Relaxed structures from a DFT study of these cases:
- a 3-atom Bi cluster on bare tetragonal W2N(001), of the β-Mo2N type
- a 4-atom Bi cluster on bare tetragonal W2N(001), of the β-Mo2N type
- a 5-atom Bi cluster on bare tetragonal W2N(001), of the β-Mo2N type
- a 6-atom Bi cluster on bare tetragonal W2N(001), of the β-Mo2N type

They can include metastable forms and reference structures, such as a clean host or a free molecule. Learned potentials proposed many of the starting structures, and made any amorphous part.

A slab (Bi5N32W64), relaxed in RPBE with the first 48 atoms held:
101
Lattice="12.1025 0 0 0 12.1025 0 0 0 24.8" pbc="T T F"
W 3.026 0 2
W 9.077 0 2
W 0 3.026 2
W 6.051 3.026 2
W 3.026 6.051 2
W 9.077 6.051 2
W 0 9.077 2
W 6.051 9.077 2
N 4.538 1.513 2.143
N 10.59 1.513 2.143
N 1.513 4.538 2.143
N 7.564 4.538 2.143
N 4.538 7.564 2.143
N 10.59 7.564 2.143
N 1.513 10.59 2.143
N 7.564 10.59 2.143
W 0 0 2.286
W 6.051 0 2.286
W 3.026 3.026 2.286
W 9.077 3.026 2.286
W 0 6.051 2.286
W 6.051 6.051 2.286
W 3.026 9.077 2.286
W 9.077 9.077 2.286
W 1.513 1.513 3.96
W 7.564 1.513 3.96
W 4.538 4.538 3.96
W 10.59 4.538 3.96
W 1.513 7.564 3.96
W 7.564 7.564 3.96
W 4.538 10.59 3.96
W 10.59 10.59 3.96
N 3.026 0 4.103
N 9.077 0 4.103
N 0 3.026 4.103
N 6.051 3.026 4.103
N 3.026 6.051 4.103
N 9.077 6.051 4.103
N 0 9.077 4.103
N 6.051 9.077 4.103
W 4.538 1.513 4.246
W 10.59 1.513 4.246
W 1.513 4.538 4.246
W 7.564 4.538 4.246
W 4.538 7.564 4.246
W 10.59 7.564 4.246
W 1.513 10.59 4.246
W 7.564 10.59 4.246
N 1.515 1.511 6.131
N 7.578 1.518 6.141
W 3.024 3.033 6.148
W 9.09 3.041 6.07
N 4.534 4.544 6.114
N 10.583 4.536 6.123
N 1.503 7.57 6.124
N 7.569 7.564 6.109
W 9.062 9.077 6.073
N 4.541 10.597 6.132
N 10.586 10.58 6.115
W 12.098 0.001 6.243
W 12.095 6.04 6.218
W 6.026 6.064 6.208
W 3.033 9.092 6.196
W 6.057 12.101 6.243
W 6.053 3.009 6.39
W 0.029 3.061 6.37
W 3.015 6.055 6.382
W 9.107 6.081 6.373
W 6.033 9.045 6.371
W -0.001 9.103 6.423
W 3 12.08 6.401
W 9.091 12.09 6.397
W 4.56 1.587 8.119
W 10.535 1.582 8.131
W 1.532 4.497 8.101
W 7.539 4.484 8.079
W 4.512 7.607 8.112
W 10.553 7.563 8.051
W 7.611 10.531 8.145
W 1.559 10.592 8.082
W 7.481 1.439 8.25
W 1.375 1.518 8.21
N 9.07 3.105 8.165
W 4.622 4.503 8.194
W 10.748 4.618 8.201
W 1.521 7.549 8.152
W 7.437 7.505 8.185
N 9.097 8.992 8.175
W 4.615 10.523 8.214
W 10.592 10.702 8.244
N 3.002 3.014 8.314
N 5.987 6.048 8.418
N 6.004 12.075 8.43
N 0.056 6.133 8.495
N 2.986 9.091 8.457
N 0.02 12.054 8.486
Bi 12.037 3.039 10.379
Bi 6.07 3.059 10.38
Bi 6.16 9.057 10.379
Bi 9.139 1.371 10.836
Bi 9.262 10.467 10.844

A slab (Bi5N32W64, net moment 0.1 μB), relaxed in r2SCAN+rVV10 with the first 48 atoms held:
101
Lattice="12.1025 0 0 0 12.1025 0 0 0 24.8" pbc="T T F"
W 3.026 0 2
W 9.077 0 2
W 0 3.026 2
W 6.051 3.026 2
W 3.026 6.051 2
W 9.077 6.051 2
W 0 9.077 2
W 6.051 9.077 2
N 4.538 1.513 2.143
N 10.59 1.513 2.143
N 1.513 4.538 2.143
N 7.564 4.538 2.143
N 4.538 7.564 2.143
N 10.59 7.564 2.143
N 1.513 10.59 2.143
N 7.564 10.59 2.143
W 0 0 2.286
W 6.051 0 2.286
W 3.026 3.026 2.286
W 9.077 3.026 2.286
W 0 6.051 2.286
W 6.051 6.051 2.286
W 3.026 9.077 2.286
W 9.077 9.077 2.286
W 1.513 1.513 3.96
W 7.564 1.513 3.96
W 4.538 4.538 3.96
W 10.59 4.538 3.96
W 1.513 7.564 3.96
W 7.564 7.564 3.96
W 4.538 10.59 3.96
W 10.59 10.59 3.96
N 3.026 0 4.103
N 9.077 0 4.103
N 0 3.026 4.103
N 6.051 3.026 4.103
N 3.026 6.051 4.103
N 9.077 6.051 4.103
N 0 9.077 4.103
N 6.051 9.077 4.103
W 4.538 1.513 4.246
W 10.59 1.513 4.246
W 1.513 4.538 4.246
W 7.564 4.538 4.246
W 4.538 7.564 4.246
W 10.59 7.564 4.246
W 1.513 10.59 4.246
W 7.564 10.59 4.246
W 6.067 0.006 5.875
W 12.096 0.023 5.994
W 9.089 3.017 5.973
N 1.505 1.494 6.08
N 7.581 1.52 6.121
N 4.524 4.527 6.085
N 10.574 4.524 6.074
W 6.042 6.045 6.143
N 1.515 7.562 6.087
N 7.566 7.574 6.076
N 4.572 10.605 6.074
N 10.609 10.614 6.074
W 2.993 3.024 6.166
W 12.085 6.024 6.15
W 3.044 9.088 6.162
W 9.101 9.096 6.151
W 0.033 3.047 6.319
W 6.085 3.02 6.347
W 3.067 6.086 6.339
W 9.076 6.057 6.331
W 6.004 9.029 6.341
W 12.084 9.074 6.349
W 2.996 12.056 6.33
W 9.044 12.087 6.367
W 4.547 1.477 7.938
N 5.974 12.064 7.873
N 9.07 3.092 8.027
W 1.511 4.548 8.024
W 7.591 4.514 7.969
W 4.545 7.535 7.989
W 10.581 7.556 7.981
W 1.478 10.626 7.969
W 7.492 10.613 7.966
W 10.58 1.495 8.095
W 1.599 1.672 8.119
W 4.61 4.529 8.08
W 10.751 4.581 8.118
W 7.582 7.512 8.07
W 1.525 7.594 8.081
W 4.425 10.514 8.102
W 10.44 10.478 8.143
N 0.061 12.08 8.064
W 7.492 1.437 8.277
N 3.127 3.092 8.371
N 0.036 6.146 8.36
N 6.056 6.066 8.384
N 2.998 9.021 8.423
N 9.002 9.006 8.393
Bi 0.064 3.053 10.203
Bi 6.348 11.768 10.442
Bi 8.801 2.216 10.697
Bi 10.898 11.633 10.681
Bi 8.547 11.888 12.514

A slab (Bi5N32W64), relaxed in RPBE with the first 48 atoms held:
101
Lattice="12.1025 0 0 0 12.1025 0 0 0 24.8" pbc="T T F"
W 3.026 0 2
W 9.077 0 2
W 0 3.026 2
W 6.051 3.026 2
W 3.026 6.051 2
W 9.077 6.051 2
W 0 9.077 2
W 6.051 9.077 2
N 4.538 1.513 2.143
N 10.59 1.513 2.143
N 1.513 4.538 2.143
N 7.564 4.538 2.143
N 4.538 7.564 2.143
N 10.59 7.564 2.143
N 1.513 10.59 2.143
N 7.564 10.59 2.143
W 0 0 2.286
W 6.051 0 2.286
W 3.026 3.026 2.286
W 9.077 3.026 2.286
W 0 6.051 2.286
W 6.051 6.051 2.286
W 3.026 9.077 2.286
W 9.077 9.077 2.286
W 1.513 1.513 3.96
W 7.564 1.513 3.96
W 4.538 4.538 3.96
W 10.59 4.538 3.96
W 1.513 7.564 3.96
W 7.564 7.564 3.96
W 4.538 10.59 3.96
W 10.59 10.59 3.96
N 3.026 0 4.103
N 9.077 0 4.103
N 0 3.026 4.103
N 6.051 3.026 4.103
N 3.026 6.051 4.103
N 9.077 6.051 4.103
N 0 9.077 4.103
N 6.051 9.077 4.103
W 4.538 1.513 4.246
W 10.59 1.513 4.246
W 1.513 4.538 4.246
W 7.564 4.538 4.246
W 4.538 7.564 4.246
W 10.59 7.564 4.246
W 1.513 10.59 4.246
W 7.564 10.59 4.246
W 12.097 0.017 6.063
N 1.506 1.504 6.124
N 7.588 1.523 6.119
W 9.095 3.01 6.123
N 4.529 4.527 6.14
N 10.584 4.533 6.128
N 1.508 7.559 6.139
N 7.567 7.571 6.133
N 4.553 10.59 6.123
N 10.598 10.604 6.113
W 6.073 0.02 6.168
W 2.997 3.021 6.228
W 6.047 6.046 6.205
W 12.089 6.03 6.225
W 3.021 9.085 6.208
W 9.097 9.098 6.225
W 0.021 3.046 6.382
W 6.058 3.009 6.417
W 9.073 6.05 6.4
W 3.054 6.079 6.401
W 6.027 9.051 6.4
W 12.086 9.076 6.414
W 3.021 12.093 6.394
W 9.053 12.072 6.437
W 4.506 1.508 8.072
W 1.499 4.538 8.13
W 7.569 4.54 8.075
W 4.536 7.553 8.076
W 10.572 7.551 8.088
W 1.495 10.606 8.072
W 7.525 10.566 8.125
N 0.06 12.087 8.149
W 10.587 1.492 8.218
W 1.562 1.652 8.209
N 9.036 3.097 8.229
W 4.59 4.546 8.168
W 10.721 4.553 8.214
W 7.571 7.513 8.161
W 1.528 7.598 8.167
W 4.463 10.546 8.164
W 10.509 10.498 8.24
W 7.523 1.401 8.252
N 5.943 12.076 8.294
N 3.105 3.085 8.486
N 0.026 6.134 8.474
N 6.04 6.076 8.515
N 3.024 9.046 8.52
N 9.03 9.02 8.503
Bi 0.065 3.057 10.384
Bi 11.321 11.479 10.822
Bi 8.834 1.888 10.922
Bi 6.802 11.402 10.888
Bi 9.06 11.603 12.863

A slab (Bi6N32W64), relaxed in PBEsol with the first 48 atoms held:
102
Lattice="12.1025 0 0 0 12.1025 0 0 0 24.8" pbc="T T F"
W 3.026 0 2
W 9.077 0 2
W 0 3.026 2
W 6.051 3.026 2
W 3.026 6.051 2
W 9.077 6.051 2
W 0 9.077 2
W 6.051 9.077 2
N 4.538 1.513 2.143
N 10.59 1.513 2.143
N 1.513 4.538 2.143
N 7.564 4.538 2.143
N 4.538 7.564 2.143
N 10.59 7.564 2.143
N 1.513 10.59 2.143
N 7.564 10.59 2.143
W 0 0 2.286
W 6.051 0 2.286
W 3.026 3.026 2.286
W 9.077 3.026 2.286
W 0 6.051 2.286
W 6.051 6.051 2.286
W 3.026 9.077 2.286
W 9.077 9.077 2.286
W 1.513 1.513 3.96
W 7.564 1.513 3.96
W 4.538 4.538 3.96
W 10.59 4.538 3.96
W 1.513 7.564 3.96
W 7.564 7.564 3.96
W 4.538 10.59 3.96
W 10.59 10.59 3.96
N 3.026 0 4.103
N 9.077 0 4.103
N 0 3.026 4.103
N 6.051 3.026 4.103
N 3.026 6.051 4.103
N 9.077 6.051 4.103
N 0 9.077 4.103
N 6.051 9.077 4.103
W 4.538 1.513 4.246
W 10.59 1.513 4.246
W 1.513 4.538 4.246
W 7.564 4.538 4.246
W 4.538 7.564 4.246
W 10.59 7.564 4.246
W 1.513 10.59 4.246
W 7.564 10.59 4.246
W 9.098 3.055 5.987
W 9.056 9.048 5.988
N 1.512 1.509 6.062
N 7.579 1.526 6.083
W 3.021 3.023 6.073
N 4.532 4.54 6.056
N 10.587 4.545 6.05
W 0.016 6.034 6.129
W 6.035 6.068 6.129
N 1.52 7.562 6.056
N 7.566 7.558 6.05
W 3.03 9.079 6.073
N 4.539 10.593 6.062
N 10.575 10.576 6.083
W 0.013 0.003 6.156
W 6.038 12.1 6.155
W 3.026 0 6.312
W 9.077 0 6.296
W 6.049 2.999 6.303
W 0.026 3.065 6.288
W 3.026 6.051 6.293
W 9.077 6.051 6.288
W 6.025 9.037 6.288
W 0.003 9.103 6.303
W 4.548 1.592 8.003
W 10.504 1.572 8.013
N 9.06 3.097 8.043
W 1.529 4.487 7.994
W 7.539 4.475 7.962
W 4.523 7.615 7.994
W 10.615 7.628 7.962
N 9.094 9.006 8.044
W 1.503 10.51 8.003
W 7.65 10.531 8.012
W 7.466 1.42 8.138
W 1.401 1.538 8.095
W 4.621 4.512 8.081
W 10.722 4.603 8.079
W 7.433 7.501 8.079
W 1.431 7.592 8.081
W 4.65 10.564 8.095
W 10.687 10.682 8.138
N 3.022 3.025 8.201
N 3.03 9.077 8.203
N 0.043 0.013 8.309
N 5.998 6.036 8.288
N 0.053 6.067 8.287
N 6.008 12.089 8.308
Bi 12.032 3.03 10.168
Bi 6.102 3.053 10.198
Bi 12.05 9.048 10.198
Bi 6.123 9.073 10.168
Bi 9.098 1.488 10.645
Bi 9.055 10.621 10.644

A slab (Bi6N32W64), relaxed in PBEsol with the first 48 atoms held:
102
Lattice="12.1025 0 0 0 12.1025 0 0 0 24.8" pbc="T T F"
W 3.026 0 2
W 9.077 0 2
W 0 3.026 2
W 6.051 3.026 2
W 3.026 6.051 2
W 9.077 6.051 2
W 0 9.077 2
W 6.051 9.077 2
N 4.538 1.513 2.143
N 10.59 1.513 2.143
N 1.513 4.538 2.143
N 7.564 4.538 2.143
N 4.538 7.564 2.143
N 10.59 7.564 2.143
N 1.513 10.59 2.143
N 7.564 10.59 2.143
W 0 0 2.286
W 6.051 0 2.286
W 3.026 3.026 2.286
W 9.077 3.026 2.286
W 0 6.051 2.286
W 6.051 6.051 2.286
W 3.026 9.077 2.286
W 9.077 9.077 2.286
W 1.513 1.513 3.96
W 7.564 1.513 3.96
W 4.538 4.538 3.96
W 10.59 4.538 3.96
W 1.513 7.564 3.96
W 7.564 7.564 3.96
W 4.538 10.59 3.96
W 10.59 10.59 3.96
N 3.026 0 4.103
N 9.077 0 4.103
N 0 3.026 4.103
N 6.051 3.026 4.103
N 3.026 6.051 4.103
N 9.077 6.051 4.103
N 0 9.077 4.103
N 6.051 9.077 4.103
W 4.538 1.513 4.246
W 10.59 1.513 4.246
W 1.513 4.538 4.246
W 7.564 4.538 4.246
W 4.538 7.564 4.246
W 10.59 7.564 4.246
W 1.513 10.59 4.246
W 7.564 10.59 4.246
W 9.077 9.077 5.974
W 6.044 0.008 6.074
N 1.504 1.504 6.074
N 7.558 1.518 6.054
W 3.026 3.026 6.134
N 4.547 4.547 6.074
N 10.596 4.533 6.054
W 0.008 6.043 6.074
N 1.518 7.558 6.054
N 7.576 7.576 6.075
N 4.533 10.596 6.054
N 10.578 10.578 6.075
W 9.077 3.026 6.156
W 6.067 6.067 6.153
W 3.026 9.077 6.156
W 12.087 12.087 6.153
W 3.036 0.006 6.321
W 9.127 0.057 6.287
W 0.006 3.036 6.322
W 6.045 3.015 6.322
W 3.015 6.045 6.321
W 9.027 5.995 6.287
W 5.995 9.027 6.287
W 0.057 9.127 6.287
W 4.533 1.519 7.954
W 10.576 1.505 8.016
W 1.519 4.532 7.954
W 7.579 4.547 8.016
W 4.547 7.579 8.017
W 10.576 7.578 7.958
N 9.077 9.077 8.02
W 1.505 10.575 8.017
W 7.578 10.576 7.958
W 7.633 1.456 8.089
W 1.56 1.559 8.064
W 4.489 4.492 8.064
W 10.522 4.597 8.089
W 7.466 7.467 8.121
W 1.456 7.632 8.089
W 4.596 10.521 8.089
W 10.687 10.688 8.122
N 5.991 0.061 8.191
N 0.061 5.99 8.192
N 0.089 0.089 8.321
N 9.077 3.026 8.308
N 5.962 5.962 8.32
N 3.026 9.077 8.308
N 3.025 3.025 8.392
Bi 9.118 6.144 10.144
Bi 12.009 9.034 10.144
Bi 6.143 9.119 10.144
Bi 9.035 12.01 10.144
Bi 10.088 8.066 12.413
Bi 8.068 10.086 12.411

A slab (Bi6N32W64), relaxed in r2SCAN+rVV10 with the first 48 atoms held:
102
Lattice="12.1025 0 0 0 12.1025 0 0 0 24.8" pbc="T T F"
W 3.026 0 2
W 9.077 0 2
W 0 3.026 2
W 6.051 3.026 2
W 3.026 6.051 2
W 9.077 6.051 2
W 0 9.077 2
W 6.051 9.077 2
N 4.538 1.513 2.143
N 10.59 1.513 2.143
N 1.513 4.538 2.143
N 7.564 4.538 2.143
N 4.538 7.564 2.143
N 10.59 7.564 2.143
N 1.513 10.59 2.143
N 7.564 10.59 2.143
W 0 0 2.286
W 6.051 0 2.286
W 3.026 3.026 2.286
W 9.077 3.026 2.286
W 0 6.051 2.286
W 6.051 6.051 2.286
W 3.026 9.077 2.286
W 9.077 9.077 2.286
W 1.513 1.513 3.96
W 7.564 1.513 3.96
W 4.538 4.538 3.96
W 10.59 4.538 3.96
W 1.513 7.564 3.96
W 7.564 7.564 3.96
W 4.538 10.59 3.96
W 10.59 10.59 3.96
N 3.026 0 4.103
N 9.077 0 4.103
N 0 3.026 4.103
N 6.051 3.026 4.103
N 3.026 6.051 4.103
N 9.077 6.051 4.103
N 0 9.077 4.103
N 6.051 9.077 4.103
W 4.538 1.513 4.246
W 10.59 1.513 4.246
W 1.513 4.538 4.246
W 7.564 4.538 4.246
W 4.538 7.564 4.246
W 10.59 7.564 4.246
W 1.513 10.59 4.246
W 7.564 10.59 4.246
W 3.021 3.022 6.037
W 9.097 3.051 5.964
W 3.031 9.081 6.037
W 9.057 9.051 5.963
N 1.518 1.512 6.067
N 7.581 1.526 6.099
N 4.532 4.54 6.063
N 10.578 4.538 6.06
W 0.015 6.03 6.134
W 6.037 6.073 6.133
N 1.52 7.563 6.063
N 7.576 7.565 6.06
N 4.533 10.592 6.068
N 10.573 10.576 6.099
W 0.015 0.005 6.162
W 6.037 12.098 6.164
W 3.025 0 6.334
W 9.077 0 6.325
W 6.046 2.997 6.32
W 0.03 3.069 6.304
W 3.026 6.051 6.308
W 9.077 6.051 6.312
W 6.021 9.034 6.303
W 0.005 9.107 6.32
W 4.543 1.609 8.007
W 10.492 1.583 8.023
N 9.061 3.099 8.03
W 1.541 4.472 7.996
W 7.545 4.466 7.967
W 4.51 7.631 7.996
W 10.608 7.636 7.967
N 9.094 9.004 8.028
W 1.507 10.493 8.006
W 7.661 10.519 8.023
W 1.376 1.522 8.108
W 4.638 4.531 8.094
W 10.746 4.616 8.095
W 7.408 7.487 8.095
W 1.413 7.572 8.094
W 4.675 10.584 8.109
W 7.45 1.414 8.162
N 3.023 3.024 8.168
N 3.029 9.079 8.166
W 10.704 10.69 8.162
N 0.041 0.011 8.341
N 5.992 6.035 8.314
N 0.06 6.067 8.316
N 6.011 12.093 8.343
Bi 12.053 3.039 10.193
Bi 6.078 3.063 10.228
Bi 12.074 9.041 10.228
Bi 6.098 9.063 10.193
Bi 9.093 1.484 10.668
Bi 9.06 10.618 10.667

A slab (Bi6N32W64), relaxed in RPBE with the first 48 atoms held:
102
Lattice="12.1025 0 0 0 12.1025 0 0 0 24.8" pbc="T T F"
W 3.026 0 2
W 9.077 0 2
W 0 3.026 2
W 6.051 3.026 2
W 3.026 6.051 2
W 9.077 6.051 2
W 0 9.077 2
W 6.051 9.077 2
N 4.538 1.513 2.143
N 10.59 1.513 2.143
N 1.513 4.538 2.143
N 7.564 4.538 2.143
N 4.538 7.564 2.143
N 10.59 7.564 2.143
N 1.513 10.59 2.143
N 7.564 10.59 2.143
W 0 0 2.286
W 6.051 0 2.286
W 3.026 3.026 2.286
W 9.077 3.026 2.286
W 0 6.051 2.286
W 6.051 6.051 2.286
W 3.026 9.077 2.286
W 9.077 9.077 2.286
W 1.513 1.513 3.96
W 7.564 1.513 3.96
W 4.538 4.538 3.96
W 10.59 4.538 3.96
W 1.513 7.564 3.96
W 7.564 7.564 3.96
W 4.538 10.59 3.96
W 10.59 10.59 3.96
N 3.026 0 4.103
N 9.077 0 4.103
N 0 3.026 4.103
N 6.051 3.026 4.103
N 3.026 6.051 4.103
N 9.077 6.051 4.103
N 0 9.077 4.103
N 6.051 9.077 4.103
W 4.538 1.513 4.246
W 10.59 1.513 4.246
W 1.513 4.538 4.246
W 7.564 4.538 4.246
W 4.538 7.564 4.246
W 10.59 7.564 4.246
W 1.513 10.59 4.246
W 7.564 10.59 4.246
N 1.513 1.506 6.12
N 7.577 1.523 6.148
W 3.024 3.023 6.145
W 9.097 3.049 6.071
N 4.534 4.538 6.109
N 10.589 4.543 6.106
N 1.518 7.564 6.109
N 7.564 7.559 6.106
W 3.027 9.08 6.145
W 9.057 9.053 6.071
N 4.538 10.597 6.12
N 10.576 10.58 6.148
W 0.002 0.005 6.245
W 0.012 6.038 6.202
W 6.039 6.065 6.202
W 6.048 12.097 6.246
W 3.025 0 6.398
W 9.076 -0.001 6.385
W 6.052 3.008 6.389
W 0.023 3.055 6.368
W 3.026 6.051 6.369
W 9.077 6.051 6.369
W 6.028 9.048 6.367
W -0.001 9.095 6.389
W 4.549 1.588 8.116
W 10.507 1.565 8.139
W 1.531 4.491 8.098
W 7.537 4.488 8.077
W 4.521 7.612 8.098
W 10.618 7.614 8.077
W 1.502 10.514 8.116
W 7.646 10.538 8.14
W 1.398 1.538 8.202
N 9.056 3.1 8.168
W 4.616 4.516 8.185
W 10.721 4.586 8.181
W 7.433 7.517 8.181
W 1.436 7.587 8.185
N 9.098 9.002 8.167
W 4.653 10.565 8.202
W 7.479 1.443 8.255
N 3.021 3.023 8.322
N 3.03 9.08 8.322
W 10.674 10.66 8.257
N 0.032 0.012 8.446
N 6 6.04 8.414
N 0.052 6.062 8.415
N 6.019 12.091 8.447
Bi 12.055 3.047 10.366
Bi 6.053 3.067 10.398
Bi 0 9.037 10.399
Bi 6.096 9.055 10.367
Bi 9.084 1.496 10.856
Bi 9.072 10.585 10.861

A slab (Bi6N32W64, net moment 0.2 μB), relaxed in r2SCAN+rVV10 with the first 48 atoms held:
102
Lattice="12.1025 0 0 0 12.1025 0 0 0 24.8" pbc="T T F"
W 3.026 0 2
W 9.077 0 2
W 0 3.026 2
W 6.051 3.026 2
W 3.026 6.051 2
W 9.077 6.051 2
W 0 9.077 2
W 6.051 9.077 2
N 4.538 1.513 2.143
N 10.59 1.513 2.143
N 1.513 4.538 2.143
N 7.564 4.538 2.143
N 4.538 7.564 2.143
N 10.59 7.564 2.143
N 1.513 10.59 2.143
N 7.564 10.59 2.143
W 0 0 2.286
W 6.051 0 2.286
W 3.026 3.026 2.286
W 9.077 3.026 2.286
W 0 6.051 2.286
W 6.051 6.051 2.286
W 3.026 9.077 2.286
W 9.077 9.077 2.286
W 1.513 1.513 3.96
W 7.564 1.513 3.96
W 4.538 4.538 3.96
W 10.59 4.538 3.96
W 1.513 7.564 3.96
W 7.564 7.564 3.96
W 4.538 10.59 3.96
W 10.59 10.59 3.96
N 3.026 0 4.103
N 9.077 0 4.103
N 0 3.026 4.103
N 6.051 3.026 4.103
N 3.026 6.051 4.103
N 9.077 6.051 4.103
N 0 9.077 4.103
N 6.051 9.077 4.103
W 4.538 1.513 4.246
W 10.59 1.513 4.246
W 1.513 4.538 4.246
W 7.564 4.538 4.246
W 4.538 7.564 4.246
W 10.59 7.564 4.246
W 1.513 10.59 4.246
W 7.564 10.59 4.246
W 9.077 9.077 5.948
W 6.043 0.008 6.043
W 0.008 6.043 6.043
N 1.501 1.501 6.083
N 7.553 1.517 6.06
W 3.026 3.026 6.143
N 10.601 4.534 6.06
N 4.551 4.55 6.083
N 1.517 7.553 6.06
N 7.581 7.581 6.089
N 4.534 10.601 6.06
N 10.572 10.572 6.089
W 9.077 3.026 6.167
W 6.069 6.069 6.166
W 3.026 9.077 6.167
W 12.085 12.084 6.166
W 3.036 0.006 6.34
W 9.14 0.069 6.303
W 0.007 3.036 6.34
W 6.045 3.015 6.34
W 3.015 6.045 6.34
W 9.014 5.982 6.303
W 5.982 9.014 6.303
W 0.069 9.14 6.304
W 4.538 1.514 7.953
W 10.578 1.501 8.028
W 1.513 4.537 7.953
W 7.576 4.55 8.028
W 4.55 7.577 8.029
W 10.576 7.578 7.952
N 9.077 9.077 7.998
W 1.502 10.577 8.029
W 7.578 10.576 7.952
W 7.654 1.463 8.102
W 1.57 1.569 8.08
W 4.482 4.483 8.08
W 10.501 4.59 8.102
W 7.449 7.45 8.14
W 1.463 7.654 8.102
W 4.59 10.501 8.102
W 10.705 10.705 8.14
N 5.992 0.06 8.16
N 0.06 5.992 8.16
N 9.077 3.026 8.342
N 3.026 9.077 8.342
N 0.107 0.107 8.353
N 3.026 3.026 8.427
N 5.944 5.944 8.353
Bi 9.134 6.15 10.164
Bi 12.004 9.02 10.164
Bi 6.149 9.134 10.164
Bi 9.02 12.004 10.164
Bi 10.092 8.062 12.448
Bi 8.063 10.092 12.447

A slab (Bi6N32W64), relaxed in RPBE with the first 48 atoms held:
102
Lattice="12.1025 0 0 0 12.1025 0 0 0 24.8" pbc="T T F"
W 3.026 0 2
W 9.077 0 2
W 0 3.026 2
W 6.051 3.026 2
W 3.026 6.051 2
W 9.077 6.051 2
W 0 9.077 2
W 6.051 9.077 2
N 4.538 1.513 2.143
N 10.59 1.513 2.143
N 1.513 4.538 2.143
N 7.564 4.538 2.143
N 4.538 7.564 2.143
N 10.59 7.564 2.143
N 1.513 10.59 2.143
N 7.564 10.59 2.143
W 0 0 2.286
W 6.051 0 2.286
W 3.026 3.026 2.286
W 9.077 3.026 2.286
W 0 6.051 2.286
W 6.051 6.051 2.286
W 3.026 9.077 2.286
W 9.077 9.077 2.286
W 1.513 1.513 3.96
W 7.564 1.513 3.96
W 4.538 4.538 3.96
W 10.59 4.538 3.96
W 1.513 7.564 3.96
W 7.564 7.564 3.96
W 4.538 10.59 3.96
W 10.59 10.59 3.96
N 3.026 0 4.103
N 9.077 0 4.103
N 0 3.026 4.103
N 6.051 3.026 4.103
N 3.026 6.051 4.103
N 9.077 6.051 4.103
N 0 9.077 4.103
N 6.051 9.077 4.103
W 4.538 1.513 4.246
W 10.59 1.513 4.246
W 1.513 4.538 4.246
W 7.564 4.538 4.246
W 4.538 7.564 4.246
W 10.59 7.564 4.246
W 1.513 10.59 4.246
W 7.564 10.59 4.246
N 1.504 1.504 6.136
N 7.559 1.518 6.111
N 4.547 4.547 6.136
N 10.595 4.533 6.111
N 1.518 7.559 6.111
N 7.575 7.575 6.139
W 9.077 9.077 6.06
N 4.533 10.595 6.111
N 10.579 10.579 6.139
W 6.05 0.001 6.155
W 3.026 3.026 6.199
W 9.077 3.025 6.232
W 0.002 6.05 6.154
W 6.068 6.068 6.236
W 3.026 9.077 6.232
W 12.086 12.086 6.236
W 3.038 0.01 6.402
W 9.121 0.052 6.368
W 0.01 3.038 6.402
W 6.041 3.013 6.402
W 3.014 6.042 6.402
W 9.033 5.999 6.369
W 6 9.033 6.368
W 0.052 9.121 6.369
W 4.527 1.524 8.061
W 10.573 1.498 8.127
W 1.524 4.527 8.061
W 7.581 4.553 8.126
W 4.554 7.581 8.127
W 10.58 7.574 8.093
N 9.077 9.077 8.146
W 1.498 10.573 8.127
W 7.574 10.58 8.095
W 7.634 1.454 8.192
W 1.56 1.559 8.166
W 4.49 4.491 8.166
W 10.521 4.597 8.193
W 7.473 7.474 8.238
W 1.455 7.633 8.193
W 4.598 10.521 8.192
W 10.679 10.681 8.237
N 5.985 0.067 8.328
N 0.068 5.984 8.328
N 9.077 3.026 8.438
N 3.026 9.077 8.438
N 0.09 0.09 8.463
N 5.961 5.96 8.463
N 3.025 3.025 8.561
Bi 9.127 6.12 10.352
Bi 12.034 9.027 10.353
Bi 6.119 9.127 10.353
Bi 9.027 12.036 10.353
Bi 10.104 8.05 12.758
Bi 8.062 10.093 12.752
